Relaxed structures from a DFT study of these cases:
- tetrakis(dimethylamido)hafnium adsorbed on a full inhibitor layer of (diethylamino)trimethylsilane (bound by SiMe3(NEt2) + H* → SiC3H9* + C4H11N; 2.5 per nm²) on amorphous HfO2 with 6.7 OH per nm²
- the reaction Hf(NMe2)4 → HfC8H24N4(H)* (in which the surface's O-H bond parts, with what it took from the surface in brackets; Hf(NMe2)4 = tetrakis(dimethylamido)hafnium) at a full inhibitor layer of (diethylamino)trimethylsilane (bound by SiMe3(NEt2) + H* → SiC3H9* + C4H11N; 2.5 per nm²) on amorphous HfO2 with 6.7 OH per nm²
- the reaction O-H* + Hf(NMe2)4 → O-Hf(NMe2)3* + HNMe2 (Hf(NMe2)4 = tetrakis(dimethylamido)hafnium) at a full inhibitor layer of (diethylamino)trimethylsilane (bound by SiMe3(NEt2) + H* → SiC3H9* + C4H11N; 2.5 per nm²) on amorphous HfO2 with 6.7 OH per nm²
- the reaction O-[C3H9Si]* + Hf(NMe2)4 → O-Hf(NMe2)3* + [C3H9Si]NMe2 (Hf(NMe2)4 = tetrakis(dimethylamido)hafnium) at a full inhibitor layer of (diethylamino)trimethylsilane (bound by SiMe3(NEt2) + H* → SiC3H9* + C4H11N; 2.5 per nm²) on amorphous HfO2 with 6.7 OH per nm²
- tetrakis(dimethylamido)hafnium adsorbed on a full inhibitor layer of (diethylamino)trimethylsilane (bound by SiMe3(NEt2) + H* → SiC3H9* + C4H11N; 2.5 per nm²), less one molecule per cell, on amorphous HfO2 with 6.7 OH per nm²
- the reaction O-H* + Hf(NMe2)4 → O-Hf(NMe2)3* + HNMe2 (Hf(NMe2)4 = tetrakis(dimethylamido)hafnium) at a full inhibitor layer of (diethylamino)trimethylsilane (bound by SiMe3(NEt2) + H* → SiC3H9* + C4H11N; 2.5 per nm²), less one molecule per cell, on amorphous HfO2 with 6.7 OH per nm²
- the reaction Hf(NMe2)4 → HfC8H24N4(H)* (in which the surface's O-H bond parts, with what it took from the surface in brackets; Hf(NMe2)4 = tetrakis(dimethylamido)hafnium) at a full inhibitor layer of (diethylamino)trimethylsilane (bound by SiMe3(NEt2) + H* → SiC3H9* + C4H11N; 2.5 per nm²), less one molecule per cell, on amorphous HfO2 with 6.7 OH per nm²
- the reaction O-[C3H9Si]* + Hf(NMe2)4 → O-Hf(NMe2)3* + [C3H9Si]NMe2 (Hf(NMe2)4 = tetrakis(dimethylamido)hafnium) at a full inhibitor layer of (diethylamino)trimethylsilane (bound by SiMe3(NEt2) + H* → SiC3H9* + C4H11N; 2.5 per nm²), less one molecule per cell, on amorphous HfO2 with 6.7 OH per nm²

They can include metastable forms and reference structures, such as a clean host or a free molecule. Learned potentials proposed many of the starting structures, and made any amorphous part.

A slab (C17H62Hf29N4O63Si3), relaxed in r2SCAN+rVV10 with the first 49 atoms held:
178
Lattice="11.0452 0 0 -0.3012 10.8186 0 0 0 32.5" pbc="T T F"
H 3.936 6.808 6
O 4.147 7.473 6.655
H 0.503 1.544 7.021
H 2.618 3.776 7.005
O 1.034 0.885 7.479
O 1.971 3.436 7.627
H 6.892 8.544 7.691
O 1.544 9.102 7.869
O 9.528 8.735 8.066
Hf 3.057 7.979 8.209
H 4.377 10.627 8.22
O 2.018 6.307 8.3
O 4.565 9.685 8.312
O 6.901 8.257 8.61
Hf -0.088 9.996 8.559
O 10.165 4.413 8.75
Hf 2.333 1.742 8.914
O 4.261 1.958 8.916
Hf 1.026 4.792 8.981
H 6.879 6.044 8.958
O 9.872 0.572 9.287
O 6.962 5.309 9.578
O 7.571 2.533 9.751
Hf 8.725 8.243 9.782
O 1.72 0.124 9.932
Hf 5.617 9.168 10.042
O 1.548 3.061 10.13
Hf 8.717 4.309 10.109
O 3.958 7.954 10.117
Hf 5.618 2.347 10.356
O 9.403 6.454 10.389
O 10.53 9.066 10.431
O 5.564 0.263 10.567
Hf 8.797 1.012 10.78
O 7.66 9.826 10.836
O 0.983 5.385 10.872
O 5.046 4.194 10.951
O 6.887 7.56 10.973
O 9.74 2.813 11.216
Hf 6.206 5.764 11.69
O 1.466 8.172 11.661
Hf 0.733 10.249 11.7
Hf -0.152 6.857 11.828
Hf 0.517 3.438 11.92
O 7.726 4.499 11.956
O 4.279 2.079 12.061
O 6.846 1.814 12.203
Hf 3.387 7.977 12.179
O 5.192 9.052 12.168
O 9.976 0.184 12.242
O 0.997 1.51 12.357
O 4.137 6.117 12.372
Hf 5.198 0.312 12.637
O 10.296 5.043 12.608
O 2.779 10.191 12.562
Hf 4.026 3.934 12.773
O 9.37 8.108 12.775
Hf 7.344 8.672 12.779
O 2.068 4.083 13.238
O 6.706 6.876 13.457
O 6.679 10.459 13.532
Hf 7.457 3.177 13.598
O 5.781 4.328 13.557
O 0.422 9.901 13.728
O 0.377 6.934 13.902
Hf 10.725 1.045 13.975
O -0.085 3.132 14.243
O 8.809 1.721 14.289
O 3.01 8.131 14.259
O 4.434 0.189 14.514
Hf 10.317 5.172 14.582
Hf 10.067 8.583 14.716
Hf 2.255 10.138 14.717
O 3.828 3.009 14.848
O 8.342 4.663 14.834
O 7.897 8.724 14.87
O 1.539 1.193 15.028
O 6.467 1.956 14.974
Hf 7.85 0.162 15.199
Hf 1.838 3.215 15.159
H 5.499 4.888 15.174
Hf 7.412 6.519 15.39
O 9.567 10.517 15.366
Hf 1.89 6.998 15.481
O 9.512 6.807 15.587
O 0.983 5.081 15.673
O 0.982 8.702 15.915
Hf 4.816 1.578 15.953
O 5.726 5.38 15.99
O 3.376 0.078 16.643
O 6.506 0.235 16.802
O 3.196 6.376 16.79
H 10.592 1.938 17.071
O 2.457 3.353 17.182
H 8.098 3.821 17.192
O 7.187 7.239 17.175
H 4.997 8.374 17.239
H 0.645 0.578 17.253
H 2.771 0.189 17.382
O 5.025 2.898 17.579
C 0.277 1.475 17.747
Hf 4.208 4.925 17.728
H 8.465 9.089 17.661
H 6.648 6.733 17.809
H 5.944 2.949 17.881
H 0.252 8.005 18.137
H 7.568 2.456 18.186
C 8.033 3.448 18.219
C 5.01 8.883 18.202
H 4.042 9.364 18.341
Si 6.304 10.207 18.261
Si 1.525 2.709 18.419
H 0.838 6.338 18.371
C 8.096 9.731 18.459
H 8.71 10.634 18.529
H 10.749 1.157 18.626
H 9.048 3.259 18.571
H 10.827 4.438 18.553
O 5.918 5.368 18.698
H 2.649 7.648 18.707
H 8.904 6.472 18.799
H 1.581 9.763 18.767
C 0.665 7.295 18.861
H 5.144 8.139 18.99
H 3.116 0.939 19.204
C 0.417 3.923 19.277
Si 7.252 4.714 19.394
O 3.307 5.155 19.435
N 1.934 7.781 19.426
H 8.228 9.17 19.389
H 5.332 1.155 19.508
C 2.655 1.84 19.61
C 6.21 0.532 19.683
C 8.532 6.025 19.723
H -0.054 7.143 19.662
C 1.841 9.22 19.685
H 7.046 1.186 19.935
H 3.464 2.517 19.883
H 10.801 3.359 19.944
H 0.916 4.679 19.875
H 2.781 9.587 20.088
H 9.372 5.589 20.27
H 8.118 6.83 20.336
H 1.047 9.418 20.406
H 2.125 1.557 20.523
H 5.7 10.745 20.57
H 6.092 3.092 20.882
H 5.843 6.814 20.914
C 6.835 3.881 21.003
Hf 2.985 6.214 21.106
H 6.102 8.542 21.16
H 7.73 3.431 21.444
H 3.841 3.072 21.612
C 5.584 7.656 21.562
N 4.151 7.834 21.607
H 6.424 4.598 21.718
H 10.273 7.158 21.917
H 0.648 8.209 21.879
N 1.105 6.158 21.966
H 4.12 9.918 22.022
H 1.21 4.089 22.339
H 10.611 4.738 22.273
C 0.257 7.28 22.294
C 3.775 8.956 22.434
N 3.815 4.954 22.527
H 2.688 9.02 22.543
C 3.901 3.518 22.601
C 0.598 4.956 22.595
H 6.01 7.455 22.559
H 4.849 3.189 23.055
H 3.093 3.083 23.217
H 0.179 7.422 23.384
H 4.2 8.879 23.448
H 0.58 5.04 23.692
C 3.995 5.506 23.858
H 3.907 6.594 23.853
H 4.984 5.251 24.27
H 3.245 5.115 24.565

A slab (C15H55Hf29N3O63Si3), relaxed in r2SCAN+rVV10 with the first 49 atoms held:
168
Lattice="11.0452 0 0 -0.3012 10.8186 0 0 0 32.5" pbc="T T F"
H 3.936 6.808 6
O 4.147 7.473 6.655
H 0.503 1.544 7.021
H 2.618 3.776 7.005
O 1.034 0.885 7.479
O 1.971 3.436 7.627
H 6.892 8.544 7.691
O 1.544 9.102 7.869
O 9.528 8.735 8.066
Hf 3.057 7.979 8.209
H 4.377 10.627 8.22
O 2.018 6.307 8.3
O 4.565 9.685 8.312
O 6.901 8.257 8.61
Hf -0.088 9.996 8.559
O 10.165 4.413 8.75
Hf 2.333 1.742 8.914
O 4.261 1.958 8.916
Hf 1.026 4.792 8.981
H 6.879 6.044 8.958
O 9.872 0.572 9.287
O 6.962 5.309 9.578
O 7.571 2.533 9.751
Hf 8.725 8.243 9.782
O 1.72 0.124 9.932
Hf 5.617 9.168 10.042
O 1.548 3.061 10.13
Hf 8.717 4.309 10.109
O 3.958 7.954 10.117
Hf 5.618 2.347 10.356
O 9.403 6.454 10.389
O 10.53 9.066 10.431
O 5.564 0.263 10.567
Hf 8.797 1.012 10.78
O 7.66 9.826 10.836
O 0.983 5.385 10.872
O 5.046 4.194 10.951
O 6.887 7.56 10.973
O 9.74 2.813 11.216
Hf 6.206 5.764 11.69
O 1.466 8.172 11.661
Hf 0.733 10.249 11.7
Hf -0.152 6.857 11.828
Hf 0.517 3.438 11.92
O 7.726 4.499 11.956
O 4.279 2.079 12.061
O 6.846 1.814 12.203
Hf 3.387 7.977 12.179
O 5.192 9.052 12.168
O 9.975 0.185 12.244
O 1 1.506 12.356
O 4.14 6.118 12.376
Hf 5.194 0.309 12.637
O 10.285 5.041 12.591
O 2.779 10.194 12.561
Hf 4.03 3.933 12.772
O 9.37 8.115 12.782
Hf 7.343 8.659 12.786
O 2.074 4.084 13.233
O 6.722 6.863 13.461
O 6.676 10.45 13.542
Hf 7.455 3.179 13.602
O 5.779 4.327 13.568
O 0.42 9.904 13.729
O 0.384 6.923 13.879
Hf 10.719 1.044 13.973
O -0.083 3.13 14.201
O 8.805 1.721 14.295
O 3.002 8.141 14.253
O 4.424 0.192 14.517
Hf 10.314 5.162 14.561
Hf 10.074 8.593 14.722
Hf 2.249 10.138 14.724
O 3.83 2.996 14.838
O 8.346 4.661 14.846
O 7.887 8.708 14.895
O 1.533 1.189 15.04
O 6.47 1.946 14.986
Hf 1.841 3.212 15.14
H 5.514 4.969 15.139
Hf 7.837 0.165 15.207
Hf 7.46 6.539 15.42
Hf 1.869 6.993 15.448
O 9.555 10.518 15.372
O 0.975 5.066 15.648
O 9.545 6.807 15.566
O 0.958 8.69 15.905
Hf 4.811 1.57 15.96
O 5.738 5.429 15.978
O 3.375 0.067 16.661
H 10.492 2.441 16.746
O 3.202 6.355 16.708
O 6.46 0.202 16.798
O 2.522 3.434 17.148
H 4.999 8.294 17.17
H 0.38 1.036 17.291
O 7.371 7.129 17.267
H 2.79 0.122 17.423
O 5.093 2.926 17.549
C 0.026 2.026 17.581
Hf 4.238 4.943 17.638
H 6.009 2.99 17.851
H 8.446 4.047 17.926
H 6.766 6.644 17.862
H 8.372 9.156 17.901
H 10.525 4.824 18.196
C 4.994 8.746 18.163
Si 1.334 3.175 18.305
H 1.737 7.745 18.299
Si 6.146 10.2 18.275
H 10.342 1.894 18.388
H 3.97 9.058 18.378
H 1.014 5.618 18.508
H 7.656 2.629 18.623
C 7.933 9.824 18.645
C 0.417 4.742 18.75
O 5.891 5.426 18.681
H 8.517 10.748 18.707
C 8.086 3.608 18.861
H 5.273 7.968 18.877
H 0.112 8.179 18.875
H 1.446 9.335 19.004
C 1.189 8.265 19.085
H 4.796 0.897 19.397
H 2.359 1.224 19.431
O 3.322 5.161 19.362
H 8.959 3.4 19.486
C 5.798 0.517 19.61
H 8.022 9.31 19.606
C 2.068 2.234 19.736
H 8.584 6.672 19.656
H 6.445 1.374 19.8
H 0.174 4.777 19.816
Si 6.953 4.817 19.759
H 2.944 2.735 20.147
C 8.009 6.188 20.45
N 1.549 7.735 20.375
H 1.33 2.126 20.536
H 5.438 10.768 20.543
H 5.321 3.222 20.737
Hf 2.714 6.172 20.923
H 7.381 6.947 20.925
H 4.135 8.795 20.857
C 6.058 3.925 21.134
H 8.705 5.81 21.203
H 1.354 9.563 21.426
H -0.09 8.527 21.464
C 1.011 8.518 21.47
H 5.73 8.455 21.549
C 4.645 8.403 21.739
H 6.745 3.367 21.776
H 5.533 4.652 21.755
N 4.202 7.057 22.033
N 1.698 4.96 22.21
H -0.132 5.984 22.183
H 10.766 4.233 22.401
H 1.332 8.111 22.437
H 3.357 3.684 22.451
H 4.436 9.089 22.578
H 1.795 2.895 22.683
C 0.332 5.115 22.655
C 2.346 3.833 22.846
H 5.875 6.529 23.226
C 4.776 6.59 23.275
H 4.401 5.599 23.538
H 0.267 5.248 23.746
H 2.435 3.975 23.934
H 4.529 7.266 24.11

A slab (C9H38Hf28O63Si3), relaxed in r2SCAN+rVV10 with the first 49 atoms held:
141
Lattice="11.0452 0 0 -0.3012 10.8186 0 0 0 30" pbc="T T F"
H 3.936 6.808 6
O 4.147 7.473 6.655
H 0.503 1.544 7.021
H 2.618 3.776 7.005
O 1.034 0.885 7.479
O 1.971 3.436 7.627
H 6.892 8.544 7.691
O 1.544 9.102 7.87
O 9.528 8.735 8.066
Hf 3.057 7.979 8.209
H 4.377 10.627 8.22
O 2.018 6.307 8.3
O 4.565 9.685 8.312
O 6.901 8.257 8.61
Hf -0.088 9.996 8.559
O 10.165 4.413 8.75
Hf 2.333 1.742 8.914
O 4.261 1.958 8.916
Hf 1.026 4.792 8.981
H 6.879 6.044 8.958
O 9.872 0.572 9.287
O 6.962 5.309 9.578
O 7.571 2.533 9.751
Hf 8.725 8.243 9.782
O 1.72 0.124 9.932
Hf 5.617 9.168 10.042
O 1.548 3.061 10.13
Hf 8.717 4.309 10.109
O 3.958 7.954 10.117
Hf 5.618 2.347 10.356
O 9.403 6.454 10.389
O 10.53 9.066 10.431
O 5.564 0.263 10.567
Hf 8.797 1.012 10.78
O 7.66 9.826 10.836
O 0.983 5.385 10.872
O 5.046 4.194 10.951
O 6.887 7.56 10.973
O 9.74 2.813 11.216
Hf 6.206 5.764 11.69
O 1.466 8.172 11.661
Hf 0.733 10.249 11.7
Hf -0.152 6.857 11.828
Hf 0.517 3.438 11.92
O 7.726 4.499 11.956
O 4.279 2.079 12.061
O 6.846 1.814 12.203
Hf 3.387 7.977 12.179
O 5.192 9.052 12.168
O 9.961 0.182 12.264
O 0.992 1.492 12.35
O 4.172 6.122 12.345
Hf 5.177 0.305 12.642
O 10.287 5.045 12.595
O 2.783 10.194 12.566
Hf 4.036 3.958 12.809
O 9.402 8.102 12.803
Hf 7.377 8.691 12.757
O 2.067 4.006 13.153
O 6.737 6.889 13.47
O 6.709 10.462 13.498
Hf 7.489 3.146 13.581
O 5.808 4.312 13.585
O 0.437 9.913 13.733
O 0.39 6.882 13.919
Hf 10.776 1.069 13.994
O -0.067 3.162 14.204
O 2.998 8.108 14.246
O 8.849 1.74 14.313
O 4.494 0.021 14.55
Hf 10.241 5.16 14.579
O 3.862 2.804 14.848
O 8.298 4.696 14.829
Hf 10.138 8.611 14.755
Hf 2.246 10.083 14.757
O 6.483 1.889 14.938
H 5.75 4.877 14.921
O 7.927 8.757 14.871
O 1.543 1.241 15.079
Hf 1.861 3.344 15.108
O 3.212 5.233 15.134
Hf 7.886 0.154 15.173
Hf 7.456 6.652 15.378
Hf 1.902 6.827 15.384
O 9.606 10.532 15.398
O 9.491 6.84 15.621
O 0.762 5.046 15.817
O 5.85 5.309 15.848
Hf 4.841 1.453 15.927
O 0.988 8.645 15.871
O 3.375 0.003 16.677
O 6.619 0.219 16.838
Hf 4.181 4.854 16.897
O 6.85 7.404 17.093
H 10.996 1.653 17.243
O 2.527 3.454 17.165
O 2.946 6.597 17.218
H 2.754 0.139 17.397
H 10.36 3.313 17.371
O 5.084 2.944 17.45
H 6.191 6.957 17.64
H 5.969 3.026 17.823
C 10.921 2.532 17.891
H 4.818 8.741 17.879
H 8.389 8.85 17.892
H 3.064 7.14 18.001
H 7.614 3.812 18.192
H 8.983 10.496 18.237
Si 6.524 10.436 18.388
Si 1.557 3.108 18.475
H 8.212 5.425 18.506
C 8.247 9.733 18.514
O 5.033 5.618 18.56
H 10.331 2.236 18.765
C 5.074 9.326 18.762
H 0.926 5.441 18.939
C 7.7 4.576 18.971
H 4.209 9.939 19.029
H 1.904 0.74 19.196
H 3.415 1.663 19.294
H 7.578 1.757 19.438
C 2.336 1.711 19.457
C 1.406 4.645 19.513
C 6.774 1.036 19.604
H 5.825 1.572 19.585
H 5.276 8.644 19.587
H 8.46 9.451 19.55
H 8.365 4.177 19.742
Si 6.106 5.223 19.738
H 2.385 5.007 19.842
H 7.14 7.448 20.122
H 4.731 3.242 20.375
H 0.805 4.456 20.407
H 2.173 1.846 20.529
H 6.898 0.642 20.618
C 6.634 6.705 20.743
C 5.284 4.017 20.907
H 5.794 7.186 21.249
H 4.569 4.554 21.536
H 7.34 6.383 21.514
H 6.001 3.524 21.567

A slab (C17H62Hf29N4O63Si3), relaxed in r2SCAN+rVV10 with the first 49 atoms held:
178
Lattice="11.0452 0 0 -0.3012 10.8186 0 0 0 32.5" pbc="T T F"
H 3.936 6.808 6
O 4.147 7.473 6.655
H 0.503 1.544 7.021
H 2.618 3.776 7.005
O 1.034 0.885 7.479
O 1.971 3.436 7.627
H 6.892 8.544 7.691
O 1.544 9.102 7.869
O 9.528 8.735 8.066
Hf 3.057 7.979 8.209
H 4.377 10.627 8.22
O 2.018 6.307 8.3
O 4.565 9.685 8.312
O 6.901 8.257 8.61
Hf -0.088 9.996 8.559
O 10.165 4.413 8.75
Hf 2.333 1.742 8.914
O 4.261 1.958 8.916
Hf 1.026 4.792 8.981
H 6.879 6.044 8.958
O 9.872 0.572 9.287
O 6.962 5.309 9.578
O 7.571 2.533 9.751
Hf 8.725 8.243 9.782
O 1.72 0.124 9.932
Hf 5.617 9.168 10.042
O 1.548 3.061 10.13
Hf 8.717 4.309 10.109
O 3.958 7.954 10.117
Hf 5.618 2.347 10.356
O 9.403 6.454 10.389
O 10.53 9.066 10.431
O 5.564 0.263 10.567
Hf 8.797 1.012 10.78
O 7.66 9.826 10.836
O 0.983 5.385 10.872
O 5.046 4.194 10.951
O 6.887 7.56 10.973
O 9.74 2.813 11.216
Hf 6.206 5.764 11.69
O 1.466 8.172 11.661
Hf 0.733 10.249 11.7
Hf -0.152 6.857 11.828
Hf 0.517 3.438 11.92
O 7.726 4.499 11.956
O 4.279 2.079 12.061
O 6.846 1.814 12.203
Hf 3.387 7.977 12.179
O 5.192 9.052 12.168
O 9.972 0.182 12.261
O 4.176 6.129 12.345
O 1.007 1.493 12.367
Hf 5.187 0.311 12.644
O 10.275 5.041 12.588
O 2.79 10.191 12.581
Hf 7.375 8.688 12.748
Hf 4.031 3.958 12.819
O 9.404 8.109 12.79
O 2.054 4.017 13.143
O 6.746 6.887 13.463
O 6.728 10.468 13.477
Hf 7.476 3.164 13.582
O 5.8 4.318 13.61
O 0.454 9.923 13.732
O 0.383 6.87 13.918
Hf 10.779 1.073 14.001
O -0.068 3.166 14.196
O 8.849 1.752 14.318
O 3.017 8.1 14.263
Hf 10.25 5.165 14.572
O 4.239 10.797 14.564
O 3.815 2.716 14.731
Hf 10.155 8.603 14.722
Hf 2.282 10.042 14.728
O 8.293 4.718 14.844
O 6.479 1.887 14.936
O 7.923 8.752 14.864
H 5.671 5 14.962
O 1.501 1.25 15.141
Hf 1.862 3.332 15.092
O 3.245 5.169 15.091
Hf 7.889 0.157 15.155
Hf 7.469 6.677 15.378
Hf 1.96 6.773 15.438
O 9.603 10.524 15.39
O 9.508 6.85 15.63
O 0.762 5.016 15.828
O 0.978 8.63 15.843
Hf 4.811 1.494 15.892
O 5.783 5.469 15.858
O 3.341 0.046 16.671
O 6.681 0.23 16.858
Hf 4.104 5.024 16.962
H 2.586 0.399 17.152
O 2.596 3.425 17.167
O 7.007 7.396 17.174
O 2.819 6.549 17.252
O 5.129 3.039 17.351
H 6.07 3.206 17.475
H 0.078 1.642 17.553
H 10.624 7.272 17.565
H 6.276 6.989 17.658
H 1.082 9.146 17.732
H 10.585 3.302 17.852
H 8.448 8.898 17.886
H 7.723 3.786 18.09
H 9.157 10.515 18.154
C 0.122 2.473 18.268
H 8.326 5.42 18.28
H 5.086 8.657 18.43
Si 6.698 10.576 18.412
C 8.396 9.803 18.492
Si 1.891 2.972 18.588
O 5.147 5.641 18.624
C 10.733 7.051 18.627
H 1.742 7.099 18.655
C 7.862 4.588 18.818
H 10.7 5.969 18.755
C 1.129 9.024 18.819
C 5.296 9.53 19.048
H 2.527 0.574 19.098
H 4.391 10.143 19.087
H 10.673 2.144 19.188
H 9.89 7.507 19.153
N 0.966 7.583 19.162
H 2.103 9.351 19.183
H 3.886 1.676 19.291
H 7.993 1.844 19.33
H 0.323 9.605 19.275
C 2.808 1.571 19.433
C 7.101 1.248 19.538
H 6.235 1.904 19.451
H 1.346 5.2 19.535
H 8.631 9.537 19.529
H 8.58 4.217 19.557
Si 6.329 5.274 19.674
C 2.025 4.392 19.791
H 3.043 4.794 19.794
H 7.41 7.499 19.852
H 5.527 9.199 20.063
H 2.608 1.62 20.508
H 7.162 0.918 20.581
H 5.064 3.311 20.587
C 7.001 6.781 20.567
H 1.798 4.058 20.806
H 4.214 7.691 20.776
H 10.194 0.124 20.981
C 5.65 4.131 21.003
H 9.81 5.885 21.1
H 7.807 6.463 21.234
H 6.264 7.293 21.186
H 0.594 10.718 21.163
H 3.033 6.488 21.268
Hf 0.854 7.773 21.382
H 10.568 4.347 21.508
H 6.447 3.696 21.612
C 3.566 7.394 21.604
C 10.672 10.528 21.637
H 4.994 4.699 21.671
H 3.915 10.092 21.73
C 10.32 5.342 21.905
N 10.47 9.109 21.881
N 2.623 8.443 21.975
H 8.36 9.203 21.997
N 0.458 6.054 22.343
H 4.186 7.086 22.458
C 3.252 9.641 22.479
H 10.954 0.276 22.579
C 9.225 8.871 22.586
H 9.592 5.21 22.719
H 9.097 7.808 22.795
H 2.495 10.376 22.755
H 1.494 4.344 23.03
C 1.183 5.343 23.37
H 3.855 9.424 23.371
H 9.204 9.41 23.544
H 2.078 5.896 23.661
H 0.565 5.204 24.268

A slab (C17H62Hf29N4O63Si3), relaxed in r2SCAN+rVV10 with the first 49 atoms held:
178
Lattice="11.0452 0 0 -0.3012 10.8186 0 0 0 32.5" pbc="T T F"
H 3.936 6.808 6
O 4.147 7.473 6.655
H 0.503 1.544 7.021
H 2.618 3.776 7.005
O 1.034 0.885 7.479
O 1.971 3.436 7.627
H 6.892 8.544 7.691
O 1.544 9.102 7.869
O 9.528 8.735 8.066
Hf 3.057 7.979 8.209
H 4.377 10.627 8.22
O 2.018 6.307 8.3
O 4.565 9.685 8.312
O 6.901 8.257 8.61
Hf -0.088 9.996 8.559
O 10.165 4.413 8.75
Hf 2.333 1.742 8.914
O 4.261 1.958 8.916
Hf 1.026 4.792 8.981
H 6.879 6.044 8.958
O 9.872 0.572 9.287
O 6.962 5.309 9.578
O 7.571 2.533 9.751
Hf 8.725 8.243 9.782
O 1.72 0.124 9.932
Hf 5.617 9.168 10.042
O 1.548 3.061 10.13
Hf 8.717 4.309 10.109
O 3.958 7.954 10.117
Hf 5.618 2.347 10.356
O 9.403 6.454 10.389
O 10.53 9.066 10.431
O 5.564 0.263 10.567
Hf 8.797 1.012 10.78
O 7.66 9.826 10.836
O 0.983 5.385 10.872
O 5.046 4.194 10.951
O 6.887 7.56 10.973
O 9.74 2.813 11.216
Hf 6.206 5.764 11.69
O 1.466 8.172 11.661
Hf 0.733 10.249 11.7
Hf -0.152 6.857 11.828
Hf 0.517 3.438 11.92
O 7.726 4.499 11.956
O 4.279 2.079 12.061
O 6.846 1.814 12.203
Hf 3.387 7.977 12.179
O 5.192 9.052 12.168
O 9.974 0.186 12.261
O 4.176 6.132 12.347
O 1.009 1.495 12.372
Hf 5.191 0.315 12.648
O 10.267 5.04 12.578
O 2.787 10.192 12.582
Hf 4.03 3.957 12.819
O 9.398 8.116 12.806
Hf 7.367 8.665 12.76
O 2.05 4.035 13.136
O 6.765 6.862 13.46
O 6.741 10.458 13.478
Hf 7.459 3.174 13.58
O 5.792 4.329 13.625
O 0.451 9.926 13.731
O 0.403 6.858 13.898
Hf 10.769 1.075 13.999
O -0.067 3.166 14.185
O 8.841 1.766 14.333
O 3.024 8.099 14.267
Hf 10.264 5.161 14.559
O 4.238 10.779 14.566
O 3.793 2.694 14.687
Hf 10.157 8.612 14.723
Hf 2.282 10.039 14.721
O 6.461 1.876 14.903
O 8.3 4.723 14.856
O 7.882 8.721 14.92
H 5.573 5.167 14.968
O 1.482 1.246 15.146
Hf 1.865 3.334 15.08
O 3.237 5.151 15.103
Hf 7.864 0.177 15.155
Hf 7.521 6.648 15.405
Hf 1.957 6.768 15.433
O 9.58 10.517 15.384
O 9.556 6.849 15.602
O 0.763 5.009 15.828
O 0.975 8.626 15.834
Hf 4.792 1.503 15.881
O 5.713 5.618 15.858
O 3.289 0.103 16.676
O 6.577 0.24 16.82
H 2.49 0.539 16.995
Hf 4.082 5.043 16.997
O 2.611 3.402 17.159
H 5.044 8.457 17.197
O 5.173 3.078 17.262
O 2.803 6.566 17.251
H 0.052 1.573 17.431
H 6.114 3.264 17.362
O 7.386 7.002 17.367
H 10.518 3.241 17.565
H 10.413 7.181 17.583
H 0.688 9.351 17.645
H 6.557 6.775 17.802
H 8.418 9.022 17.852
C 0.035 2.457 18.08
C 5.049 8.904 18.195
H 4.048 9.317 18.345
Si 6.311 10.267 18.276
H 8.077 4.753 18.394
Si 1.761 3.022 18.526
H 8.719 10.673 18.468
H 1.536 7.414 18.634
C 8.09 9.78 18.563
O 5.079 5.491 18.729
C 10.545 7.103 18.663
C 0.661 9.264 18.736
H 7.416 3.179 18.895
H 10.617 6.049 18.929
H 5.205 8.094 18.908
H 2.869 0.78 19.006
H 10.524 2.195 18.987
H 1.572 5.41 19.007
H 9.663 7.54 19.136
N 0.718 7.824 19.121
H -0.264 9.7 19.115
C 7.643 4.194 19.23
H 1.527 9.775 19.161
H 5.371 1.32 19.345
C 2.614 1.698 19.536
C 1.754 4.53 19.619
H 8.231 9.375 19.571
C 6.168 0.642 19.652
H 3.541 2.108 19.939
Si 6.151 5.126 19.891
H 7.024 1.252 19.951
H 8.411 4.102 20.006
H 7.468 7.229 19.99
H 2.731 4.657 20.094
H 1.98 1.443 20.392
H 0.998 4.465 20.402
H 5.825 0.097 20.539
C 6.832 6.684 20.692
H 4.182 8.598 20.832
H 5.01 3.154 20.928
H 9.742 0.155 20.969
H 3.203 7.142 20.956
H 6.045 7.362 21.026
H 0.46 0.046 21.057
C 5.357 4.13 21.272
Hf 0.663 8.023 21.341
H 9.61 6.13 21.366
C 3.518 8.044 21.506
H 7.424 6.42 21.572
C 10.279 10.638 21.596
H 10.384 4.574 21.66
H 4.505 4.659 21.71
N 2.379 8.856 21.905
N 10.185 9.219 21.901
H 3.379 10.713 21.875
H 6.082 3.954 22.073
C 10.244 5.583 22.074
H 8.079 9.169 22.087
N 0.464 6.261 22.276
H 4.101 7.708 22.375
H 10.578 0.423 22.515
C 2.769 10.091 22.545
H 1.604 4.535 22.694
C 8.985 8.926 22.66
H 1.887 10.665 22.835
H 8.94 7.869 22.923
H 9.678 5.482 23.011
C 1.366 5.517 23.126
H 2.302 6.063 23.261
H 3.36 9.896 23.45
H 8.957 9.51 23.591
H 0.927 5.347 24.119
